Relaxed surfaces of ZnGeP2 (I-42d)

Miller indices refer to the conventional cell with roughly a = 5.4 Å, c = 10.7 Å. A slab's termination, or an adsorbate's site, needn't be the most stable one. Unless it was free, the lattice is the bulk crystal's, which may come from another functional.

A (116) slab (14 Ge, 28 P and 14 Zn atoms), relaxed in r2SCAN+rVV10 with the first 24 atoms held:
56
Lattice="7.6819 0 0 0 12.7032 0 0 0 24.0516" pbc="T T F"
Ge 1.92 1.635 10.204
Zn 5.761 1.635 10.204
Ge 0 7.986 10.204
Zn 3.841 7.986 10.204
P 1.935 3.926 10.614
P 5.747 3.953 10.602
P 3.855 10.304 10.602
P 7.667 10.278 10.614
Zn 0 4.502 11.821
Ge 3.841 4.502 11.821
Zn 1.92 10.854 11.821
Ge 5.761 10.854 11.821
P 5.776 0.442 12.231
P 1.906 0.469 12.219
P 0.015 6.82 12.219
P 3.826 6.794 12.231
Ge 0 1.018 13.438
Zn 3.841 1.018 13.438
Ge 1.92 7.37 13.438
Zn 5.761 7.37 13.438
P 3.855 3.336 13.836
P 7.667 3.31 13.848
P 1.935 9.661 13.848
P 5.747 9.688 13.836
P 3.914 4.826 7.088
P 5.688 11.178 7.088
P 7.631 4.655 7.235
P 1.971 11.007 7.235
Ge 0.833 2.609 7.32
Ge 1.088 8.96 7.32
Zn 3.395 2.664 7.456
Zn 6.207 9.016 7.456
Ge 5.71 5.027 8.492
Zn 2.006 5.144 8.468
Ge 3.892 11.379 8.492
Zn 7.596 11.495 8.468
P 3.835 0.996 9.018
P 0.013 1.129 8.978
P 5.767 7.347 9.018
P 1.908 7.481 8.978
Ge 5.712 3.726 15.101
Zn 1.935 3.872 15.096
Ge 3.89 10.078 15.101
Zn 7.668 10.224 15.096
P 5.627 6.026 15.447
P 3.975 12.378 15.447
P 1.797 6.267 15.557
P 0.124 12.618 15.557
Ge 2.186 0.77 16.243
Ge 7.416 7.121 16.243
Zn 5.797 0.788 16.361
Zn 3.805 7.14 16.361
P 2.784 2.757 17.121
P 6.818 9.109 17.121
P 5.019 2.79 17.188
P 4.583 9.142 17.188

A (321) slab (14 Ge, 28 P and 14 Zn atoms), relaxed in r2SCAN+rVV10 with the first 22 atoms held:
56
Lattice="6.584 0 0 1.9644 16.0641 0 0 0 24.9252" pbc="T T F"
P 7.54 9.378 10.496
Zn 4.343 2.111 10.7
P 2.129 2.883 10.875
Zn 7.497 11.657 11.072
P 5.282 12.423 11.276
Ge 2.103 5.14 11.445
P 6.489 5.882 11.643
Ge 5.256 14.686 11.818
P 3.059 15.436 11.988
Zn 6.446 8.169 12.191
P 4.231 8.941 12.367
Zn 1.051 1.652 12.564
P 5.421 2.417 12.768
Ge 4.205 11.198 12.937
P 2.007 11.941 13.135
Ge 5.395 4.681 13.31
P 3.197 5.43 13.48
Zn 1.964 14.227 13.683
P 6.334 15 13.858
Zn 3.154 7.71 14.056
P 7.523 8.475 14.259
Ge 4.343 1.192 14.429
Ge 4.474 3.858 6.892
P 2.143 3.715 7.048
P 6.271 6.812 7.578
Zn 1.716 5.823 8.015
P 0.838 0.332 8.094
P 4.149 9.726 8.555
Zn 4.887 15.925 8.683
Ge 1.055 2.614 8.789
Ge 6.168 8.643 8.81
P 5.4 3.267 8.974
P 1.803 12.839 9.163
Zn 5.425 5.588 9.525
Zn 3.816 11.844 9.546
P 3.183 6.343 9.781
Ge 2.07 14.987 9.879
P 6.483 15.866 10.233
Ge 3.136 8.605 10.305
P 2.147 1.966 14.672
Ge 7.515 10.67 14.919
P 5.269 11.54 15.033
Zn 4.83 13.875 15.189
Zn 2.162 4.251 15.276
P 6.514 4.988 15.394
Ge 0.762 0.567 15.844
Ge 6.559 7.264 15.911
P 2.785 14.424 16.021
P 4.415 8.02 16.1
Zn 3.839 10.233 16.31
P 5.305 1.399 16.54
Zn 4.993 3.754 16.647
Ge 3.003 6.699 17.226
P 1.693 10.306 17.177
P 2.983 4.511 17.554
P 1.234 8.154 17.737

A (305) slab (32 Ge, 64 P and 32 Zn atoms), relaxed in r2SCAN+rVV10 with the first 46 atoms held:
128
Lattice="10.8638 0 0 -2.716 21.0185 0 0 0 24.9959" pbc="T T F"
Ge 0 11.959 10.598
Ge 5.432 11.959 10.598
P 4.074 10.074 10.755
P 9.506 10.074 10.755
Zn 0 8.163 10.943
Zn 5.432 8.163 10.943
P 4.053 6.265 11.116
P 9.485 6.265 11.116
Zn 0 4.368 11.289
Zn 5.432 4.368 11.289
P 4.074 2.457 11.477
P 9.506 2.457 11.477
Ge 0 0.572 11.634
Ge 5.432 0.572 11.634
P 1.378 19.693 11.807
P 6.81 19.693 11.807
Ge 2.716 17.795 11.98
Ge 8.148 17.795 11.98
P 1.358 15.91 12.137
P 6.79 15.91 12.137
Zn 2.716 13.999 12.325
Zn 8.148 13.999 12.325
P 1.337 12.102 12.498
P 6.769 12.102 12.498
Zn 2.716 10.204 12.671
Zn 8.148 10.204 12.671
P 1.358 8.293 12.859
P 6.79 8.293 12.859
Ge 2.716 6.408 13.016
Ge 8.148 6.408 13.016
P 1.378 4.511 13.189
P 6.81 4.511 13.189
Ge 2.716 2.613 13.362
Ge 8.148 2.613 13.362
P 1.358 0.728 13.519
P 6.79 0.728 13.519
Zn 0 19.836 13.707
Zn 5.432 19.836 13.707
P -1.378 17.938 13.88
P 4.053 17.938 13.88
Zn 0 16.04 14.053
Zn 5.432 16.04 14.053
P -1.358 14.129 14.241
P 4.074 14.129 14.241
Ge 0 12.245 14.398
Ge 5.432 12.245 14.398
P 9.434 6.105 7.231
P 3.919 5.991 7.266
P -0.586 10.483 7.303
P 4.038 2.224 7.467
P 9.443 2.274 7.468
Zn -0.241 8.144 7.637
P 1.204 19.489 7.698
P 6.62 19.538 7.693
Zn 4.904 8.062 7.866
Ge -0.321 4.219 7.952
Ge 5.123 4.174 7.973
P 1.043 15.627 8.097
P 6.52 15.679 8.149
Ge 10.448 0.335 8.248
Ge 5.036 0.288 8.252
P 1.164 11.426 8.506
Zn 2.286 17.548 8.526
P 6.654 11.828 8.563
Zn 7.701 17.625 8.558
Ge 3.018 9.715 8.682
Zn 2.266 13.778 8.726
Ge 8.343 10.255 8.817
Zn 7.767 13.864 8.852
P 6.941 8.267 8.958
P 1.479 8.021 9.144
Ge 2.681 6.11 9.248
Ge 8.139 6.291 9.181
P 1.403 4.192 9.402
P 6.865 4.321 9.388
Zn 2.728 2.275 9.527
Zn 8.141 2.354 9.534
P 1.342 0.408 9.731
P 6.786 0.443 9.738
Zn 0.05 19.507 9.829
Zn 5.473 19.526 9.834
Ge 5.432 15.729 10.147
P -1.355 17.638 10.071
P 4.063 17.642 10.066
Ge 0.047 15.741 10.16
P 4.021 13.803 10.348
P -1.329 13.86 10.381
P -1.328 10.339 14.615
P 4.019 10.403 14.648
Ge 0.047 8.456 14.836
Ge 5.432 8.483 14.85
P 4.06 6.573 14.929
P 9.514 6.551 14.924
Zn 0.047 4.669 15.168
Zn 5.478 4.705 15.163
P 9.504 2.733 15.258
P 4.06 2.786 15.263
Zn -0.004 0.827 15.465
Zn 5.445 0.911 15.471
P 6.866 19.878 15.607
P 1.403 20.014 15.592
Ge 8.141 17.913 15.816
Ge 2.681 18.094 15.75
P 1.477 16.183 15.852
P 6.941 15.936 16.04
Zn 7.767 10.346 16.143
Ge 8.341 13.955 16.178
Zn 2.266 10.419 16.272
Ge 3.012 14.487 16.31
Zn 7.706 6.592 16.433
P 6.653 12.379 16.432
Zn 2.283 6.647 16.474
P 1.157 12.781 16.491
Ge 2.305 2.884 16.749
Ge 7.754 2.868 16.746
P 6.521 8.531 16.846
P 1.04 8.571 16.9
Ge -0.319 20.005 17.045
Ge 5.126 20.012 17.026
Zn 4.899 16.126 17.128
P 1.198 4.708 17.305
P 6.633 4.677 17.297
Zn -0.241 16.072 17.361
P 1.3 0.937 17.527
P 6.758 0.938 17.533
P -0.589 13.733 17.693
P 3.919 18.198 17.732
P -1.428 18.114 17.764
